Relaxed surfaces of Bi5Ir3Mo12O48 (R3)

Miller indices refer to the conventional cell with roughly a = 9.6 Å, c = 51.9 Å. A slab's termination, or an adsorbate's site, needn't be the most stable one. Unless it was free, the lattice is the bulk crystal's, which may come from another functional.

A (10-14) slab (10 Bi, 6 Ir, 24 Mo and 96 O atoms), relaxed in r2SCAN with the first 78 atoms held:
136
Lattice="9.6742 0 0 0 20.3803 0 0 0 28.9393" pbc="T T F"
O 0.929 19.872 9.209
O 5.537 8.345 9.344
O 5.343 18.525 9.304
Mo 2.135 10.22 9.69
Mo 2.311 0.316 9.906
Mo 2.62 5.585 9.891
Mo 2.714 15.694 9.916
O 8.964 7.438 10.126
O 8.878 17.597 10.216
O 5.14 2.215 10.423
O 5.154 12.458 10.564
O 3.869 6.544 10.703
O 3.207 9.227 10.691
O 1.289 11.344 10.76
O 3.804 16.726 10.838
O 3.271 19.532 10.84
O 1.737 1.594 10.98
O 7.925 1.606 10.998
O 1.687 14.802 11.047
O 1.564 4.859 11.118
O 8.123 4.871 11.137
Bi 0 3.144 11.18
Ir 4.837 8.208 11.2
Ir 4.837 18.371 11.218
Bi 0 13.204 11.265
O 8.231 15.033 11.399
Mo 6.253 1.369 11.514
Mo 8.139 6.615 11.463
O 7.781 11.918 11.636
Mo 8.113 16.789 11.585
O 6.41 17.239 11.62
O 5.897 20.012 11.573
O 6.471 7.177 11.668
O 5.767 9.892 11.705
Mo 6.049 11.635 11.848
O 9.042 6.931 12.94
O 6.049 2.052 13.116
O 4.171 8.096 13.07
O 8.929 17.297 13.065
O 4.297 18.219 13.117
O 5.527 12.275 13.415
O 0.012 3.255 13.514
O 0.605 13.142 13.503
O 2.696 2.934 14.462
O 3.91 0.173 14.727
Mo 3.752 8.72 14.675
Mo 3.684 18.804 14.661
O 3.917 10.483 14.773
O 3.19 13.185 14.802
O 1.963 18.453 14.83
Mo 1.11 3.563 14.862
Mo 1.49 13.662 14.942
O 2.081 8.306 15.038
Bi 4.837 2.192 15.143
O 1.278 5.306 15.141
O 1.398 15.422 15.087
Bi 0 7.191 15.206
Ir 4.837 12.173 15.28
Bi 0 17.277 15.274
O 7.96 15.723 15.547
O 8.094 5.594 15.579
O 6.467 11.156 15.801
O 5.795 13.839 15.801
O 6.561 0.929 15.88
O 4.824 7.978 15.878
O 8.456 19.16 15.909
O 8.226 8.907 15.955
O 4.594 18.024 15.963
O 5.766 4.084 16.217
O 0.506 2.737 16.312
O 0.7 12.937 16.351
Mo 6.972 14.813 16.698
Mo 7.148 4.908 16.913
Mo 7.457 10.177 16.898
Mo 7.551 20.286 16.923
O 4.127 12.03 17.134
O 4.041 1.809 17.224
O 0.303 6.807 17.431
O 8.455 3.527 6.346
O 8.339 13.469 6.429
O 5.508 9.094 6.618
O 5.03 19.194 6.566
O 7.663 18.778 7.578
O 8.714 15.982 7.731
O 8.662 5.958 7.794
O 8.072 8.663 7.766
Mo 8.367 4.188 7.902
Mo 8.327 14.237 7.936
Mo 6.025 19.422 7.918
Mo 6.39 9.248 8.055
Bi 9.602 17.936 8.177
O 6.192 0.797 8.281
Bi 4.917 2.615 8.296
Ir 9.623 7.599 8.353
Bi 4.978 12.706 8.414
O 6.417 10.993 8.519
O 3.272 1.008 8.596
O 6.725 3.861 8.574
O 3.154 11.15 8.602
O 6.691 14.054 8.667
O 1.603 6.548 8.796
O 0.972 9.25 8.759
O 1.746 16.681 8.83
O 9.615 3.416 8.936
O 3.429 4.301 8.991
O 9.53 13.457 9.001
O 3.65 14.522 8.98
O 3.181 6.193 17.527
O 0.209 16.976 17.51
O 8.067 13.838 17.707
O 6.102 15.976 17.7
O 8.159 3.776 17.843
O 3.215 9.364 17.825
O 8.685 11.137 17.752
O 3.048 16.348 17.752
O 8.619 0.952 17.891
O 6.513 6.209 17.922
O 3.188 19.466 17.878
O 6.475 19.372 17.968
Bi 4.71 7.718 18.069
O 6.366 9.416 18.052
Ir 0.047 12.781 18.128
Bi 4.663 17.786 18.114
Ir 0.069 2.583 18.156
Mo 1.583 5.939 18.336
Mo 3.213 0.807 18.443
Mo 3.258 11.087 18.38
O 1.191 4.189 18.505
Mo 1.426 16.149 18.524
O 1.539 1.413 18.727
O 1.587 11.689 18.692
O 1.025 14.406 18.7
O 4.127 11.155 19.831
O 4.08 0.855 19.895
O 1.718 6.632 19.876
O 1.481 16.876 20.053

A (10-14) slab with H2O added as an adsorbate (10 Bi, 2 H, 6 Ir, 24 Mo and 97 O atoms), relaxed in r2SCAN with the first 39 atoms held:
139
Lattice="9.6742 0 0 0 20.3803 0 0 0 28.9393" pbc="T T F"
O 1.481 16.876 6.366
O 4.08 0.855 6.525
O 1.718 6.632 6.543
O 4.127 11.155 6.588
O 1.539 1.413 7.692
O 1.587 11.689 7.727
O 1.025 14.406 7.72
O 1.191 4.189 7.914
Mo 1.426 16.149 7.895
Mo 3.213 0.807 7.976
Mo 3.258 11.087 8.039
Mo 1.583 5.939 8.083
Ir 0.069 2.583 8.264
Ir 0.047 12.781 8.291
Bi 4.663 17.786 8.305
Bi 4.71 7.718 8.35
O 6.366 9.416 8.367
O 8.619 0.952 8.528
O 6.513 6.209 8.498
O 6.475 19.372 8.452
O 3.188 19.466 8.541
O 8.159 3.776 8.576
O 3.215 9.364 8.594
O 8.685 11.137 8.668
O 8.067 13.838 8.712
O 6.102 15.976 8.719
O 3.048 16.348 8.667
O 3.181 6.193 8.892
O 0.209 16.976 8.909
O 0.303 6.807 8.988
O 4.041 1.809 9.196
O 4.127 12.03 9.285
Mo 7.148 4.908 9.506
Mo 7.457 10.177 9.521
Mo 7.551 20.286 9.496
Mo 6.972 14.813 9.722
O 0.506 2.737 10.108
O 0.7 12.937 10.068
O 5.766 4.084 10.202
O 8.286 8.915 10.444
O 4.755 17.977 10.437
O 4.896 7.935 10.465
O 8.507 19.173 10.482
O 6.615 0.93 10.592
O 6.496 11.158 10.645
O 5.817 13.823 10.623
O 8.133 5.575 10.819
O 7.961 15.695 10.902
Bi 9.613 7.224 11.139
Ir 4.851 12.171 11.143
Bi 9.617 17.272 11.134
Bi 4.837 2.197 11.221
O 1.285 5.294 11.349
O 2.139 8.286 11.435
O 1.388 15.433 11.366
Mo 1.528 13.678 11.475
O 2.024 18.383 11.474
O 3.877 0.154 11.588
Mo 1.139 3.56 11.572
O 3.935 10.471 11.617
O 3.23 13.213 11.601
Mo 3.805 8.709 11.701
Mo 3.712 18.791 11.683
O 2.731 2.933 11.951
O 0.04 3.198 12.893
O 0.686 13.116 12.895
O 8.109 7.221 13.015
O 5.47 12.277 13.051
O 4.296 8.134 13.294
O 4.265 18.318 13.282
O 8.729 17.461 13.419
O 5.78 2.212 13.466
Mo 7.891 6.755 14.675
Mo 5.844 11.735 14.69
O 8.05 4.983 14.799
O 5.668 9.983 14.87
Mo 7.989 17.038 14.948
O 7.513 12.117 15.049
O 6.35 17.671 15.033
Mo 5.942 1.627 15.093
Bi 9.466 13.426 15.129
O 7.946 15.288 15.119
O 5.362 20.333 15.066
Bi 9.451 3.212 15.205
O 6.273 7.259 15.176
O 1.553 4.689 15.337
Ir 4.607 8.345 15.262
O 1.335 15.143 15.283
Ir 4.57 18.517 15.253
O 1.262 1.415 15.39
O 3.003 9.511 15.389
O 7.658 1.704 15.457
O 9.284 7.575 15.493
O 3.73 16.74 15.507
O 2.793 19.374 15.505
O 1.057 11.603 15.601
O 3.487 6.766 15.706
O 4.755 12.546 15.878
O 4.959 2.808 16.087
O 8.957 17.741 16.296
Mo 2.505 15.844 16.421
Mo 1.98 0.241 16.488
Mo 1.989 10.419 16.534
Mo 2.409 5.653 16.554
O 4.908 8.565 17.229
O 7.829 9.062 17.235
O 4.819 18.67 17.22
O 9.298 13.565 17.323
O 3.264 14.535 17.325
O 7.972 6.302 17.423
O 0.932 9.299 17.39
O 9.203 3.665 17.458
O 1.199 6.507 17.538
Ir 9.329 7.787 17.46
O 0.71 19.905 17.484
O 3.103 1.077 17.551
O 3.329 4.587 17.634
O 1.685 16.891 17.566
O 2.984 11.238 17.739
O 6.415 14.122 17.655
O 5.979 0.983 17.763
Bi 4.633 12.844 18.022
Mo 6.293 9.345 18.083
O 6.035 11.121 18.117
Bi 4.627 2.775 18.172
Mo 8.092 4.747 18.333
Bi 9.438 17.995 18.348
Mo 5.824 19.661 18.337
Mo 8.041 14.302 18.388
O 6.474 3.997 18.465
O 7.465 18.967 18.495
O 8.407 16.036 18.636
O 9.22 7.885 19.565
O 6.475 8.704 19.663
H 8.339 8.249 19.804
O 8.754 5.125 19.868
H 9.195 6.954 19.88
O 8.048 13.513 19.885
O 5.062 19.675 19.851

A (10-14) slab with H2O added as an adsorbate (10 Bi, 2 H, 6 Ir, 24 Mo and 97 O atoms), relaxed in r2SCAN with the first 38 atoms held:
139
Lattice="9.6742 0 0 0 20.3803 0 0 0 28.9393" pbc="T T F"
O 8.455 3.527 6.366
O 8.339 13.469 6.449
O 5.508 9.094 6.638
O 5.03 19.194 6.586
O 7.663 18.778 7.598
O 8.662 5.958 7.814
O 8.072 8.663 7.786
O 8.714 15.982 7.751
Mo 8.367 4.188 7.922
Mo 6.025 19.422 7.938
Mo 8.327 14.237 7.956
Mo 6.39 9.248 8.075
Bi 9.602 17.936 8.197
O 6.192 0.797 8.301
Bi 4.917 2.615 8.316
Ir 9.623 7.599 8.373
Bi 4.978 12.706 8.434
O 6.417 10.993 8.539
O 3.272 1.008 8.616
O 6.725 3.861 8.594
O 3.154 11.15 8.622
O 6.691 14.054 8.687
O 1.603 6.548 8.816
O 0.972 9.25 8.779
O 1.746 16.681 8.85
O 9.615 3.416 8.956
O 3.429 4.301 9.011
O 9.53 13.457 9.021
O 3.65 14.522 9
O 0.929 19.872 9.229
O 5.343 18.525 9.324
O 5.537 8.345 9.364
Mo 2.135 10.22 9.71
Mo 2.311 0.316 9.926
Mo 2.62 5.585 9.911
Mo 2.714 15.694 9.936
O 8.964 7.438 10.146
O 8.878 17.597 10.236
O 5.07 2.286 10.42
O 4.995 12.497 10.556
O 3.839 6.563 10.749
O 3.182 9.219 10.734
O 1.258 11.329 10.778
O 3.779 16.746 10.867
O 3.263 19.541 10.881
O 1.732 1.613 10.991
O 7.881 1.63 11.042
O 1.558 4.855 11.13
O 1.66 14.832 11.079
Bi 0.036 3.128 11.172
O 8.105 4.877 11.229
Ir 4.828 8.218 11.232
Ir 4.83 18.381 11.24
Bi 0.045 13.207 11.254
Mo 6.207 1.396 11.514
Mo 8.116 6.616 11.503
O 8.241 15.045 11.467
O 7.705 11.972 11.556
Mo 8.093 16.792 11.617
O 6.391 17.228 11.618
O 5.879 20.036 11.555
O 6.453 7.183 11.696
O 5.753 9.917 11.685
Mo 6.002 11.66 11.802
O 9.004 6.956 12.973
O 5.979 2.03 13.116
O 8.871 17.347 13.087
O 4.239 8.138 13.152
O 4.348 18.233 13.164
O 5.513 12.284 13.377
O 0.353 3.25 13.542
O 0.767 13.003 13.493
Mo 3.819 8.73 14.762
O 3.943 10.497 14.83
O 3.281 13.295 14.847
Mo 3.814 18.68 14.772
O 4.019 0.045 14.868
Mo 1.558 13.7 14.895
O 1.315 15.46 14.906
O 2.114 18.277 14.894
Mo 1.038 3.515 15.113
O 2.159 8.297 15.063
O 2.557 2.677 15.189
O 1.347 5.268 15.234
Bi 0.05 7.153 15.256
Ir 4.889 12.2 15.272
Bi 0.025 17.298 15.315
Bi 4.896 2.083 15.356
O 8.03 15.723 15.493
O 8.175 5.547 15.648
O 6.497 11.117 15.702
O 8.243 8.847 15.849
O 5.9 13.836 15.764
O 6.648 0.845 15.89
O 4.882 17.754 15.926
O 4.927 7.949 15.98
O 9.393 2.694 16.135
O 0.775 13.008 16.324
O 8.671 19.282 16.319
O 6.009 3.858 16.402
Mo 7.068 14.812 16.666
Mo 7.488 10.131 16.791
Mo 7.261 4.902 17.032
Mo 7.503 20.293 17.139
O 4.249 12.09 17.16
O 4.244 1.581 17.389
O 0.415 6.781 17.446
O 0.305 16.793 17.482
O 3.192 19.216 17.481
O 3.287 6.186 17.616
O 8.751 11.103 17.562
O 3.118 16.048 17.594
O 1.356 3.921 17.668
O 3.302 9.4 17.75
O 8.144 13.821 17.665
O 6.229 15.94 17.745
O 6.515 6.233 17.918
O 1.379 1.116 17.974
Ir 9.649 2.501 18.023
O 6.45 9.416 18.029
Bi 4.7 17.593 18.05
O 6.359 19.29 18.025
Mo 1.65 5.668 18.128
Bi 4.809 7.758 18.123
Ir 0.082 12.73 18.128
Mo 3.046 0.5 18.184
O 8.296 3.975 18.151
O 8.289 1.063 18.266
Mo 3.338 11.099 18.344
Mo 1.557 15.998 18.479
O 1.642 11.63 18.651
O 1.051 14.31 18.876
O 3.437 0.413 19.827
O 1.555 5.806 19.809
O 4.162 11.109 19.828
O 1.793 16.864 19.922
O 9.114 12.464 20.097
H 9.642 11.725 20.437
H 9.442 13.252 20.559

A (10-14) slab with H2O added as an adsorbate (10 Bi, 2 H, 6 Ir, 24 Mo and 97 O atoms), relaxed in r2SCAN with the first 39 atoms held:
139
Lattice="9.6742 0 0 0 20.3803 0 0 0 28.9393" pbc="T T F"
O 1.481 16.876 6.366
O 4.08 0.855 6.525
O 1.718 6.632 6.543
O 4.127 11.155 6.588
O 1.539 1.413 7.692
O 1.587 11.689 7.727
O 1.025 14.406 7.72
O 1.191 4.189 7.914
Mo 1.426 16.149 7.895
Mo 3.213 0.807 7.976
Mo 3.258 11.087 8.039
Mo 1.583 5.939 8.083
Ir 0.069 2.583 8.264
Ir 0.047 12.781 8.291
Bi 4.663 17.786 8.305
Bi 4.71 7.718 8.35
O 6.366 9.416 8.367
O 8.619 0.952 8.528
O 6.513 6.209 8.498
O 6.475 19.372 8.452
O 3.188 19.466 8.541
O 8.159 3.776 8.576
O 3.215 9.364 8.594
O 8.685 11.137 8.668
O 8.067 13.838 8.712
O 6.102 15.976 8.719
O 3.048 16.348 8.667
O 3.181 6.193 8.892
O 0.209 16.976 8.909
O 0.303 6.807 8.988
O 4.041 1.809 9.196
O 4.127 12.03 9.285
Mo 7.148 4.908 9.506
Mo 7.457 10.177 9.521
Mo 7.551 20.286 9.496
Mo 6.972 14.813 9.722
O 0.506 2.737 10.108
O 0.7 12.937 10.068
O 5.766 4.084 10.202
O 4.763 17.975 10.428
O 4.892 7.93 10.468
O 8.27 8.919 10.466
O 8.505 19.173 10.486
O 6.609 0.932 10.585
O 6.496 11.167 10.633
O 5.81 13.826 10.618
O 8.115 5.592 10.827
O 7.959 15.696 10.904
Bi 9.636 7.213 11.133
Ir 4.854 12.173 11.139
Bi 9.615 17.269 11.139
Bi 4.83 2.193 11.224
O 1.321 5.324 11.275
O 2.122 8.308 11.396
O 1.386 15.428 11.367
Mo 1.525 13.674 11.48
O 2.022 18.376 11.458
O 3.876 0.152 11.588
Mo 1.142 3.594 11.553
O 3.95 10.467 11.62
O 3.226 13.205 11.605
Mo 3.791 8.708 11.69
Mo 3.711 18.786 11.667
O 2.719 2.943 11.965
O 0.029 3.31 12.872
O 0.679 13.112 12.902
O 5.514 12.278 13.022
O 8.435 7.026 13.248
O 4.248 8.103 13.283
O 4.276 18.289 13.252
O 5.823 2.125 13.451
O 8.764 17.44 13.464
Mo 5.863 11.74 14.665
O 5.555 9.999 14.824
Mo 7.937 6.693 14.875
Mo 7.97 16.901 14.929
O 7.571 12.03 14.974
O 7.93 15.14 14.961
O 6.324 17.516 14.993
O 5.472 20.212 15.033
Mo 5.952 1.531 15.079
O 6.301 7.295 15.123
Bi 9.48 13.353 15.133
O 7.97 4.952 15.184
Ir 4.602 8.304 15.244
Ir 4.587 18.442 15.218
Bi 9.464 3.142 15.252
O 1.287 15.117 15.309
O 1.353 1.465 15.423
O 1.436 4.788 15.388
O 2.913 9.333 15.443
O 7.647 1.693 15.527
O 3.682 16.7 15.456
O 2.85 19.386 15.464
O 3.601 6.643 15.67
O 1.157 11.575 15.666
O 4.812 12.694 15.754
O 9.176 7.576 15.886
O 4.831 2.594 16.046
Mo 2.473 15.836 16.421
O 8.86 17.491 16.378
Mo 1.988 0.193 16.476
Mo 2.448 5.642 16.563
Mo 2.025 10.354 16.601
O 4.948 8.52 17.201
O 4.82 18.559 17.188
O 0.639 19.81 17.322
O 9.322 13.557 17.354
O 3.242 14.565 17.355
O 9.337 3.458 17.464
O 0.877 9.379 17.545
O 3.312 4.487 17.587
O 1.413 6.643 17.609
O 6.163 11.171 17.577
O 1.683 16.926 17.553
O 3.057 0.918 17.661
O 3.129 11.121 17.728
O 5.951 0.87 17.8
Ir 9.44 7.758 17.769
O 6.51 14.221 17.804
O 8.319 6.143 18.041
O 7.817 8.842 18.011
Bi 4.729 12.866 17.975
O 6.466 3.865 18.135
Mo 6.153 9.468 18.148
Bi 4.627 2.674 18.153
Mo 5.792 19.537 18.345
Mo 8.158 4.4 18.443
Bi 9.447 17.953 18.37
Mo 8.148 14.251 18.516
O 7.432 18.843 18.514
O 8.611 15.93 18.902
O 5.668 9.477 19.786
O 5.009 19.506 19.845
O 8.122 13.31 19.946
O 8.542 4.156 20.07
O 5.592 12.26 20.339
H 6.528 12.544 20.403
H 5.599 11.293 20.457

A (10-14) slab with H2O added as an adsorbate (10 Bi, 2 H, 6 Ir, 24 Mo and 97 O atoms), relaxed in r2SCAN with the first 39 atoms held:
139
Lattice="9.6742 0 0 0 20.3803 0 0 0 28.9393" pbc="T T F"
O 1.481 16.876 6.366
O 4.08 0.855 6.525
O 1.718 6.632 6.543
O 4.127 11.155 6.588
O 1.539 1.413 7.692
O 1.587 11.689 7.727
O 1.025 14.406 7.72
O 1.191 4.189 7.914
Mo 1.426 16.149 7.895
Mo 3.213 0.807 7.976
Mo 3.258 11.087 8.039
Mo 1.583 5.939 8.083
Ir 0.069 2.583 8.264
Ir 0.047 12.781 8.291
Bi 4.663 17.786 8.305
Bi 4.71 7.718 8.35
O 6.366 9.416 8.367
O 8.619 0.952 8.528
O 6.513 6.209 8.498
O 6.475 19.372 8.452
O 3.188 19.466 8.541
O 8.159 3.776 8.576
O 3.215 9.364 8.594
O 8.685 11.137 8.668
O 8.067 13.838 8.712
O 6.102 15.976 8.719
O 3.048 16.348 8.667
O 3.181 6.193 8.892
O 0.209 16.976 8.909
O 0.303 6.807 8.988
O 4.041 1.809 9.196
O 4.127 12.03 9.285
Mo 7.148 4.908 9.506
Mo 7.457 10.177 9.521
Mo 7.551 20.286 9.496
Mo 6.972 14.813 9.722
O 0.506 2.737 10.108
O 0.7 12.937 10.068
O 5.766 4.084 10.202
O 4.759 17.974 10.434
O 4.888 7.934 10.466
O 8.282 8.916 10.45
O 8.506 19.172 10.483
O 6.613 0.931 10.59
O 6.494 11.16 10.64
O 5.814 13.824 10.62
O 8.112 5.586 10.832
O 7.957 15.696 10.904
Bi 9.621 7.229 11.136
Ir 4.85 12.172 11.141
Bi 9.613 17.27 11.138
Bi 4.836 2.192 11.223
O 1.293 5.291 11.348
O 2.109 8.32 11.368
O 1.366 15.42 11.401
Mo 1.521 13.664 11.486
O 2.021 18.381 11.455
O 3.882 0.148 11.594
Mo 1.138 3.559 11.573
O 3.935 10.473 11.617
O 3.227 13.213 11.597
Mo 3.776 8.714 11.679
Mo 3.709 18.784 11.676
O 2.725 2.922 11.955
O 0.031 3.205 12.893
O 0.69 13.069 12.901
O 5.468 12.281 13.041
O 8.288 7.324 13.112
O 4.206 8.107 13.276
O 4.253 18.29 13.271
O 8.732 17.481 13.438
O 5.781 2.154 13.475
Mo 7.934 6.848 14.748
Mo 5.801 11.748 14.687
O 5.529 10.003 14.813
O 8.167 5.093 14.914
Mo 7.964 16.945 14.916
O 7.499 12.087 14.99
O 7.952 15.186 14.96
O 6.317 17.559 15.008
Mo 5.94 1.56 15.1
O 6.257 7.281 15.09
Bi 9.441 13.326 15.132
O 5.395 20.255 15.065
Bi 9.462 3.193 15.207
Ir 4.57 8.312 15.236
Ir 4.562 18.456 15.241
O 1.619 4.575 15.311
O 1.33 15.065 15.318
O 1.25 1.4 15.392
O 7.648 1.674 15.484
O 2.892 9.364 15.453
O 3.692 16.691 15.486
O 2.81 19.366 15.496
O 3.566 6.656 15.669
O 9.115 7.789 15.733
O 0.925 11.427 15.69
O 4.687 12.695 15.755
O 4.931 2.719 16.098
O 8.883 17.561 16.338
Mo 2.491 15.799 16.433
Mo 1.955 0.202 16.478
Mo 2.462 5.571 16.518
Mo 1.941 10.315 16.618
O 4.933 8.525 17.185
O 4.807 18.581 17.21
O 9.226 13.552 17.32
O 1.24 6.475 17.42
O 3.258 14.522 17.387
O 0.667 19.825 17.415
O 9.252 3.596 17.474
O 6.127 11.191 17.48
O 3.047 1.022 17.588
O 8.009 6.216 17.599
O 0.955 9.244 17.631
O 6.381 14.275 17.559
O 1.667 16.869 17.554
O 3.348 4.531 17.655
Ir 9.364 7.706 17.687
O 3.016 11.227 17.674
O 5.945 0.893 17.78
Bi 4.685 12.861 17.908
O 7.822 8.893 17.985
Mo 6.144 9.495 18.106
Bi 4.613 2.692 18.184
Mo 5.795 19.567 18.344
Mo 8.128 4.617 18.405
Mo 7.972 14.282 18.386
Bi 9.419 17.923 18.361
O 6.511 3.861 18.49
O 7.438 18.879 18.509
O 8.45 15.956 18.807
O 5.666 9.499 19.733
O 9.581 7.54 19.77
O 7.813 13.354 19.797
O 5.021 19.565 19.852
O 8.79 4.93 19.963
H 9.341 6.615 20.029
H 8.943 8.13 20.195

A (10-14) slab with H2O added as an adsorbate (10 Bi, 2 H, 6 Ir, 24 Mo and 97 O atoms), relaxed in r2SCAN with the first 38 atoms held:
139
Lattice="9.6742 0 0 0 20.3803 0 0 0 28.9393" pbc="T T F"
O 8.455 3.527 6.366
O 8.339 13.469 6.449
O 5.508 9.094 6.638
O 5.03 19.194 6.586
O 7.663 18.778 7.598
O 8.662 5.958 7.814
O 8.072 8.663 7.786
O 8.714 15.982 7.751
Mo 8.367 4.188 7.922
Mo 6.025 19.422 7.938
Mo 8.327 14.237 7.956
Mo 6.39 9.248 8.075
Bi 9.602 17.936 8.197
O 6.192 0.797 8.301
Bi 4.917 2.615 8.316
Ir 9.623 7.599 8.373
Bi 4.978 12.706 8.434
O 6.417 10.993 8.539
O 3.272 1.008 8.616
O 6.725 3.861 8.594
O 3.154 11.15 8.622
O 6.691 14.054 8.687
O 1.603 6.548 8.816
O 0.972 9.25 8.779
O 1.746 16.681 8.85
O 9.615 3.416 8.956
O 3.429 4.301 9.011
O 9.53 13.457 9.021
O 3.65 14.522 9
O 0.929 19.872 9.229
O 5.343 18.525 9.324
O 5.537 8.345 9.364
Mo 2.135 10.22 9.71
Mo 2.311 0.316 9.926
Mo 2.62 5.585 9.911
Mo 2.714 15.694 9.936
O 8.964 7.438 10.146
O 8.878 17.597 10.236
O 5.068 2.283 10.422
O 4.997 12.499 10.56
O 3.841 6.561 10.749
O 3.181 9.218 10.738
O 1.257 11.333 10.773
O 3.772 16.745 10.879
O 3.263 19.547 10.892
O 1.727 1.619 10.976
O 7.861 1.642 11.114
O 1.562 4.858 11.133
O 1.644 14.83 11.062
Bi 0.036 3.121 11.167
Ir 4.83 8.216 11.237
Bi 0.04 13.217 11.235
Ir 4.831 18.38 11.246
O 8.121 4.906 11.311
Mo 6.179 1.397 11.545
Mo 8.129 6.648 11.531
O 8.254 15.046 11.481
O 7.689 11.98 11.605
Mo 8.093 16.797 11.622
O 6.387 17.221 11.615
O 5.875 20.033 11.56
O 6.46 7.197 11.7
O 5.752 9.916 11.689
Mo 5.986 11.659 11.822
O 9.005 7.037 13.003
O 5.899 2.016 13.146
O 8.857 17.363 13.088
O 4.273 8.11 13.175
O 4.382 18.239 13.191
O 0.499 2.941 13.421
O 5.47 12.255 13.401
O 0.969 13.121 13.416
Mo 3.86 8.636 14.81
Mo 3.901 18.695 14.82
O 3.969 0.064 14.944
Mo 1.071 3.376 15.003
O 1.234 5.155 15.029
O 4.084 10.388 14.952
Mo 1.584 13.583 14.976
O 2.175 8.266 15.051
O 3.292 13.149 15.058
O 2.247 18.205 15.099
O 2.644 2.652 15.214
O 1.357 15.311 15.247
Bi 0.075 7.072 15.269
Ir 4.975 12.135 15.338
Bi 4.931 2.079 15.434
Bi 0.068 17.309 15.367
O 8.056 15.757 15.528
O 8.115 5.583 15.697
O 6.668 11.147 15.678
O 5.944 13.817 15.756
O 6.622 0.71 15.894
O 8.338 8.842 15.936
O 9.428 2.673 16.039
O 4.884 7.73 16.025
O 5.011 17.945 16.05
O 0.593 12.616 16.15
O 8.754 19.232 16.235
O 6.135 3.743 16.577
Mo 7.124 14.772 16.669
Mo 7.538 10.117 16.839
Mo 7.342 4.874 17.134
Mo 7.606 20.252 17.108
O 4.473 11.991 17.266
O 4.297 1.575 17.48
O 0.466 6.652 17.48
O 0.37 16.936 17.517
O 1.409 1.025 17.594
O 1.517 3.864 17.579
O 8.232 13.748 17.598
O 3.253 16.267 17.573
O 3.349 9.32 17.712
O 8.736 11.029 17.778
O 6.294 15.848 17.796
Ir 0.106 2.499 17.972
O 3.265 6.126 18.049
O 6.554 6.162 18.045
O 6.398 9.406 17.978
Ir 0.176 12.65 18.01
O 8.385 1.078 18.149
O 3.33 19.272 18.097
O 6.569 19.26 18.132
O 8.506 4.034 18.203
Bi 4.849 7.71 18.189
Bi 4.89 17.628 18.179
Mo 2.999 0.642 18.297
Mo 1.603 5.531 18.287
Mo 3.427 11.004 18.351
O 1.268 14.257 18.353
Mo 1.66 16.004 18.36
O 1.737 11.591 18.543
O 2.923 1.115 19.944
O 1.221 5.383 19.944
O 4.149 10.937 19.883
O 0.532 2.49 20.038
O 1.786 16.555 19.957
H 1.382 2.017 20.198
H 0.681 3.418 20.3
